Relaxed structures from a DFT study of HCOOH adsorbed on Mo(110) precovered with 10.7 O per nm²

They can include metastable forms and reference structures, such as a clean host or a free molecule. Learned potentials proposed many of the starting structures, and made any amorphous part.

A slab (CH2Mo64O14), relaxed in rev-vdW-DF2 with the first 32 atoms held:
81
Lattice="10.9074 0 0 -3.6358 10.2836 0 0 0 22.5" pbc="T T F"
Mo 0 0 6
Mo 2.727 0 6
Mo 5.454 0 6
Mo 8.181 0 6
Mo -0.909 2.571 6
Mo 1.818 2.571 6
Mo 4.545 2.571 6
Mo 7.272 2.571 6
Mo -1.818 5.142 6
Mo 0.909 5.142 6
Mo 3.636 5.142 6
Mo 6.363 5.142 6
Mo -2.727 7.713 6
Mo 0 7.713 6
Mo 2.727 7.713 6
Mo 5.454 7.713 6
Mo 0.909 1.285 8.226
Mo 3.636 1.285 8.226
Mo 6.363 1.285 8.226
Mo 9.089 1.285 8.226
Mo 0 3.856 8.226
Mo 2.727 3.856 8.226
Mo 5.454 3.856 8.226
Mo 8.181 3.856 8.226
Mo -0.909 6.427 8.226
Mo 1.818 6.427 8.226
Mo 4.545 6.427 8.226
Mo 7.272 6.427 8.226
Mo -1.818 8.998 8.226
Mo 0.909 8.998 8.226
Mo 3.636 8.998 8.226
Mo 6.363 8.998 8.226
Mo -0.873 2.534 10.431
Mo 1.849 2.544 10.449
Mo 0.961 5.131 10.447
Mo 3.705 5.145 10.44
Mo 6.441 5.157 10.439
Mo 4.502 10.258 10.431
Mo 7.246 10.27 10.434
Mo 2.71 0.009 10.49
Mo 5.426 0.024 10.535
Mo 7.309 2.537 10.466
Mo 4.591 2.556 10.485
Mo -1.737 5.107 10.508
Mo -2.69 7.71 10.497
Mo -0.002 7.704 10.472
Mo 2.713 7.708 10.466
Mo 5.472 7.707 10.472
Mo 0.387 3.858 12.633
Mo 3.065 3.935 12.633
Mo 5.835 3.952 12.64
Mo 1.976 6.436 12.627
Mo 8.863 1.082 12.653
Mo 0.588 1.183 12.672
Mo 8.461 3.746 12.656
Mo 7.436 6.349 12.719
Mo 4.671 6.411 12.726
Mo -1.91 8.92 12.687
Mo 0.799 8.932 12.731
Mo 3.589 8.914 12.682
Mo 6.316 8.893 12.674
Mo 3.271 1.248 12.806
Mo -0.751 6.304 12.822
Mo 5.983 1.384 12.926
O 9.974 2.516 13.648
O 1.821 2.535 13.75
O 4.573 2.728 13.696
O 7.414 0.361 13.835
O 4.571 0.262 13.945
O 8.714 5.331 13.907
O 3.242 5.506 13.913
O 6.019 5.489 13.918
O -0.596 7.989 13.927
O 2.149 8.015 13.892
O 7.636 8.02 13.903
O 4.945 8.078 13.914
O 0.371 5.079 14.484
H 1.555 3.166 15.2
C 0.757 4.852 15.661
O 1.375 3.776 16.013
H 0.584 5.594 16.451

A slab (CH2Mo64O14), relaxed in rev-vdW-DF2 with the first 32 atoms held:
81
Lattice="10.9074 0 0 -3.6358 10.2836 0 0 0 22.5" pbc="T T F"
Mo 0 0 6
Mo 2.727 0 6
Mo 5.454 0 6
Mo 8.181 0 6
Mo -0.909 2.571 6
Mo 1.818 2.571 6
Mo 4.545 2.571 6
Mo 7.272 2.571 6
Mo -1.818 5.142 6
Mo 0.909 5.142 6
Mo 3.636 5.142 6
Mo 6.363 5.142 6
Mo -2.727 7.713 6
Mo 0 7.713 6
Mo 2.727 7.713 6
Mo 5.454 7.713 6
Mo 0.909 1.285 8.226
Mo 3.636 1.285 8.226
Mo 6.363 1.285 8.226
Mo 9.089 1.285 8.226
Mo 0 3.856 8.226
Mo 2.727 3.856 8.226
Mo 5.454 3.856 8.226
Mo 8.181 3.856 8.226
Mo -0.909 6.427 8.226
Mo 1.818 6.427 8.226
Mo 4.545 6.427 8.226
Mo 7.272 6.427 8.226
Mo -1.818 8.998 8.226
Mo 0.909 8.998 8.226
Mo 3.636 8.998 8.226
Mo 6.363 8.998 8.226
Mo 7.3 2.547 10.436
Mo -0.884 10.267 10.445
Mo 4.573 10.254 10.437
Mo -0.885 2.539 10.495
Mo 1.837 2.546 10.463
Mo 4.569 2.549 10.484
Mo -1.787 5.122 10.498
Mo 0.925 5.124 10.464
Mo 3.67 5.12 10.466
Mo 6.378 5.124 10.466
Mo -2.696 7.697 10.501
Mo 0.009 7.699 10.471
Mo 2.735 7.704 10.488
Mo 5.482 7.702 10.466
Mo -3.613 10.271 10.463
Mo 1.842 10.278 10.457
Mo 6.49 1.181 12.632
Mo 1.93 6.407 12.634
Mo 1.073 1.159 12.716
Mo 3.726 1.259 12.661
Mo 9.119 1.292 12.69
Mo 0.154 3.821 12.69
Mo 2.818 3.834 12.706
Mo 5.636 3.776 12.723
Mo 8.276 3.824 12.657
Mo 4.643 6.358 12.712
Mo 7.343 6.37 12.719
Mo -1.771 8.932 12.667
Mo 3.678 8.907 12.656
Mo 0.898 8.973 12.737
Mo -0.81 6.331 12.813
Mo 6.364 8.993 12.758
O 5.094 0.347 13.846
O 4.193 2.861 13.846
O 10.482 0.355 13.872
O 1.424 2.821 13.947
O 9.587 2.893 13.851
O 5.937 5.413 13.899
O 8.621 5.415 13.916
O 3.168 5.463 13.886
O -0.485 8.032 13.931
O 2.261 8.021 13.86
O 4.961 8.042 13.901
O 7.739 8.047 13.876
O 0.242 5.265 14.427
H 1.133 3.35 15.325
C 0.352 5.052 15.671
O 0.86 3.973 16.135
H 0.028 5.815 16.39

A slab (CH2Mo64O14), relaxed in rev-vdW-DF2 with the first 32 atoms held:
81
Lattice="10.9074 0 0 -3.6358 10.2836 0 0 0 22.5" pbc="T T F"
Mo 0 0 6
Mo 2.727 0 6
Mo 5.454 0 6
Mo 8.181 0 6
Mo -0.909 2.571 6
Mo 1.818 2.571 6
Mo 4.545 2.571 6
Mo 7.272 2.571 6
Mo -1.818 5.142 6
Mo 0.909 5.142 6
Mo 3.636 5.142 6
Mo 6.363 5.142 6
Mo -2.727 7.713 6
Mo 0 7.713 6
Mo 2.727 7.713 6
Mo 5.454 7.713 6
Mo 0.909 1.285 8.226
Mo 3.636 1.285 8.226
Mo 6.363 1.285 8.226
Mo 9.089 1.285 8.226
Mo 0 3.856 8.226
Mo 2.727 3.856 8.226
Mo 5.454 3.856 8.226
Mo 8.181 3.856 8.226
Mo -0.909 6.427 8.226
Mo 1.818 6.427 8.226
Mo 4.545 6.427 8.226
Mo 7.272 6.427 8.226
Mo -1.818 8.998 8.226
Mo 0.909 8.998 8.226
Mo 3.636 8.998 8.226
Mo 6.363 8.998 8.226
Mo 7.265 2.59 10.43
Mo 3.668 5.125 10.442
Mo 6.37 5.178 10.39
Mo 5.46 7.745 10.429
Mo 8.164 0.007 10.484
Mo 1.862 2.514 10.509
Mo 10 2.542 10.475
Mo 4.572 2.556 10.516
Mo 0.951 5.067 10.469
Mo 9.089 5.113 10.482
Mo 0.009 7.642 10.45
Mo -2.711 7.703 10.464
Mo 2.768 7.689 10.501
Mo -0.878 10.23 10.472
Mo -3.626 10.28 10.454
Mo 1.851 10.262 10.483
Mo 5.486 4.017 12.591
Mo 7.344 6.515 12.638
Mo 4.753 6.574 12.643
Mo 3.808 1.019 12.727
Mo 0.991 1.134 12.735
Mo 9.11 1.386 12.67
Mo 6.518 1.477 12.743
Mo 0.11 3.767 12.71
Mo 8.194 3.969 12.665
Mo 1.984 6.099 12.707
Mo -0.779 6.32 12.722
Mo 0.943 8.632 12.652
Mo -1.743 8.92 12.739
Mo 6.401 9.084 12.666
Mo 2.771 3.511 12.842
Mo 3.488 9.214 12.876
O 3.705 5.138 13.668
O 1.842 10.223 13.697
O 2.323 7.748 13.819
O 4.914 8.219 13.812
O 2.341 0.227 13.925
O 10.355 0.425 13.901
O 9.487 3 13.852
O 0.525 5.373 13.923
O 8.597 5.55 13.873
O -0.459 7.937 13.942
O 7.678 8.08 13.871
O 1.343 2.762 13.965
O 3.965 2.463 14.339
C 5.214 3.075 14.562
O 6.218 2.077 14.857
H 5.82 1.335 15.373
H 5.139 3.78 15.409

A slab (CH2Mo64O14), relaxed in rev-vdW-DF2 with the first 32 atoms held:
81
Lattice="10.9074 0 0 -3.6358 10.2836 0 0 0 22.5" pbc="T T F"
Mo 0 0 6
Mo 2.727 0 6
Mo 5.454 0 6
Mo 8.181 0 6
Mo -0.909 2.571 6
Mo 1.818 2.571 6
Mo 4.545 2.571 6
Mo 7.272 2.571 6
Mo -1.818 5.142 6
Mo 0.909 5.142 6
Mo 3.636 5.142 6
Mo 6.363 5.142 6
Mo -2.727 7.713 6
Mo 0 7.713 6
Mo 2.727 7.713 6
Mo 5.454 7.713 6
Mo 0.909 1.285 8.226
Mo 3.636 1.285 8.226
Mo 6.363 1.285 8.226
Mo 9.089 1.285 8.226
Mo 0 3.856 8.226
Mo 2.727 3.856 8.226
Mo 5.454 3.856 8.226
Mo 8.181 3.856 8.226
Mo -0.909 6.427 8.226
Mo 1.818 6.427 8.226
Mo 4.545 6.427 8.226
Mo 7.272 6.427 8.226
Mo -1.818 8.998 8.226
Mo 0.909 8.998 8.226
Mo 3.636 8.998 8.226
Mo 6.363 8.998 8.226
Mo 0.936 5.131 10.45
Mo -0.865 10.257 10.444
Mo -0.874 2.546 10.468
Mo 1.862 2.543 10.467
Mo 4.558 2.55 10.461
Mo 7.282 2.561 10.473
Mo -1.784 5.113 10.489
Mo 3.657 5.126 10.462
Mo 6.388 5.132 10.476
Mo -2.694 7.688 10.487
Mo 0.038 7.687 10.489
Mo 2.741 7.715 10.455
Mo 5.463 7.705 10.483
Mo -3.614 10.274 10.464
Mo 1.829 10.277 10.472
Mo 4.563 10.275 10.458
Mo 1.037 1.101 12.648
Mo 6.498 1.347 12.609
Mo 2.793 3.818 12.594
Mo -1.767 8.845 12.643
Mo 3.631 1.234 12.734
Mo 9.178 1.223 12.726
Mo 0.135 3.707 12.706
Mo 8.302 3.789 12.729
Mo 5.502 3.904 12.718
Mo -0.794 6.248 12.747
Mo 7.373 6.349 12.74
Mo 1.966 6.364 12.709
Mo 4.641 6.46 12.657
Mo 6.43 8.931 12.718
Mo 0.925 8.969 12.719
Mo 3.642 9.022 12.738
O 10.563 0.315 13.877
O 7.684 0.375 13.901
O 9.658 2.845 13.903
O 4.023 2.941 13.927
O 6.806 2.933 13.884
O 0.68 5.282 13.878
O 8.687 5.418 13.934
O 5.881 5.524 13.916
O -0.46 7.944 13.853
O 2.267 7.992 13.889
O 7.761 8.013 13.895
O 4.98 8.055 13.887
O 4.399 0.193 14.488
H 4.366 2.369 15.307
C 4.727 0.531 15.661
O 4.653 1.739 16.09
H 1.463 10.054 16.36

A slab (CH2Mo64O14), relaxed in rev-vdW-DF2 with the first 32 atoms held:
81
Lattice="10.9074 0 0 -3.6358 10.2836 0 0 0 22.5" pbc="T T F"
Mo 0 0 6
Mo 2.727 0 6
Mo 5.454 0 6
Mo 8.181 0 6
Mo -0.909 2.571 6
Mo 1.818 2.571 6
Mo 4.545 2.571 6
Mo 7.272 2.571 6
Mo -1.818 5.142 6
Mo 0.909 5.142 6
Mo 3.636 5.142 6
Mo 6.363 5.142 6
Mo -2.727 7.713 6
Mo 0 7.713 6
Mo 2.727 7.713 6
Mo 5.454 7.713 6
Mo 0.909 1.285 8.226
Mo 3.636 1.285 8.226
Mo 6.363 1.285 8.226
Mo 9.089 1.285 8.226
Mo 0 3.856 8.226
Mo 2.727 3.856 8.226
Mo 5.454 3.856 8.226
Mo 8.181 3.856 8.226
Mo -0.909 6.427 8.226
Mo 1.818 6.427 8.226
Mo 4.545 6.427 8.226
Mo 7.272 6.427 8.226
Mo -1.818 8.998 8.226
Mo 0.909 8.998 8.226
Mo 3.636 8.998 8.226
Mo 6.363 8.998 8.226
Mo 5.456 0.001 10.444
Mo 6.411 5.114 10.44
Mo 0.06 7.713 10.443
Mo 2.803 7.732 10.437
Mo 8.2 0 10.459
Mo 1.8 2.586 10.533
Mo 4.518 2.554 10.453
Mo 7.239 2.557 10.452
Mo 9.966 2.569 10.511
Mo -1.785 5.111 10.457
Mo 0.958 5.128 10.483
Mo 3.688 5.112 10.481
Mo -2.668 7.699 10.466
Mo 5.535 7.683 10.476
Mo -3.631 10.28 10.471
Mo -0.92 10.28 10.464
Mo 3.786 8.899 12.64
Mo 0.843 1.195 12.716
Mo 3.591 1.155 12.672
Mo 6.372 1.16 12.705
Mo 9.033 1.282 12.697
Mo 5.226 3.657 12.688
Mo 7.904 3.783 12.678
Mo 4.877 6.294 12.658
Mo 7.671 6.428 12.651
Mo -0.513 6.488 12.652
Mo 2.212 6.518 12.657
Mo -1.687 8.954 12.733
Mo 1.028 8.964 12.698
Mo 6.46 8.957 12.737
Mo -0.297 3.846 12.821
Mo 2.414 3.937 12.884
O -1.716 5.09 13.666
O 6.337 5.106 13.662
O 1.028 5.277 13.728
O 3.796 2.892 13.848
O 2.181 0.321 13.92
O 4.944 0.271 13.916
O 10.294 0.315 13.919
O 0.986 2.824 13.897
O 5.06 7.948 13.855
O -0.329 8.036 13.926
O 7.82 8.014 13.911
O 2.415 8.079 13.895
O 8.547 2.475 14.421
C 7.627 1.527 14.677
O 6.348 2.138 14.834
H 5.687 1.458 15.139
H 7.865 0.817 15.481

A slab (Mo64O12), relaxed in rev-vdW-DF2 with the first 32 atoms held:
76
Lattice="10.9074 0 0 -3.6358 10.2836 0 0 0 22.5" pbc="T T F"
Mo 0 0 6
Mo 2.727 0 6
Mo 5.454 0 6
Mo 8.181 0 6
Mo -0.909 2.571 6
Mo 1.818 2.571 6
Mo 4.545 2.571 6
Mo 7.272 2.571 6
Mo -1.818 5.142 6
Mo 0.909 5.142 6
Mo 3.636 5.142 6
Mo 6.363 5.142 6
Mo -2.727 7.713 6
Mo 0 7.713 6
Mo 2.727 7.713 6
Mo 5.454 7.713 6
Mo 0.909 1.285 8.226
Mo 3.636 1.285 8.226
Mo 6.363 1.285 8.226
Mo 9.089 1.285 8.226
Mo 0 3.856 8.226
Mo 2.727 3.856 8.226
Mo 5.454 3.856 8.226
Mo 8.181 3.856 8.226
Mo -0.909 6.427 8.226
Mo 1.818 6.427 8.226
Mo 4.545 6.427 8.226
Mo 7.272 6.427 8.226
Mo -1.818 8.998 8.226
Mo 0.909 8.998 8.226
Mo 3.636 8.998 8.226
Mo 6.363 8.998 8.226
Mo 7.296 2.549 10.438
Mo -0.883 10.268 10.447
Mo 4.577 10.261 10.441
Mo -0.881 2.546 10.5
Mo 1.844 2.544 10.466
Mo 4.565 2.551 10.487
Mo -1.793 5.125 10.48
Mo 0.941 5.121 10.453
Mo 3.674 5.115 10.483
Mo 6.38 5.125 10.469
Mo -2.702 7.704 10.497
Mo 0.017 7.697 10.464
Mo 2.741 7.704 10.495
Mo 5.481 7.702 10.472
Mo -3.609 10.271 10.47
Mo 1.839 10.276 10.458
Mo 6.49 1.188 12.628
Mo 1.07 1.155 12.719
Mo 3.723 1.252 12.668
Mo 9.11 1.282 12.697
Mo 0.114 3.811 12.667
Mo 2.779 3.841 12.745
Mo 5.614 3.781 12.731
Mo 8.271 3.831 12.659
Mo -0.761 6.318 12.724
Mo 1.9 6.385 12.666
Mo 4.662 6.365 12.716
Mo 7.351 6.373 12.723
Mo -1.775 8.927 12.67
Mo 3.676 8.913 12.66
Mo 0.898 8.976 12.746
Mo 6.368 8.99 12.754
O 5.098 0.341 13.844
O 4.184 2.85 13.848
O 9.597 2.898 13.83
O 2.269 8.008 13.849
O 10.47 0.349 13.87
O 1.394 2.849 13.873
O 5.956 5.406 13.905
O 8.706 5.414 13.875
O 3.181 5.468 13.885
O -0.464 7.979 13.888
O 4.962 8.048 13.902
O 7.753 8.04 13.871
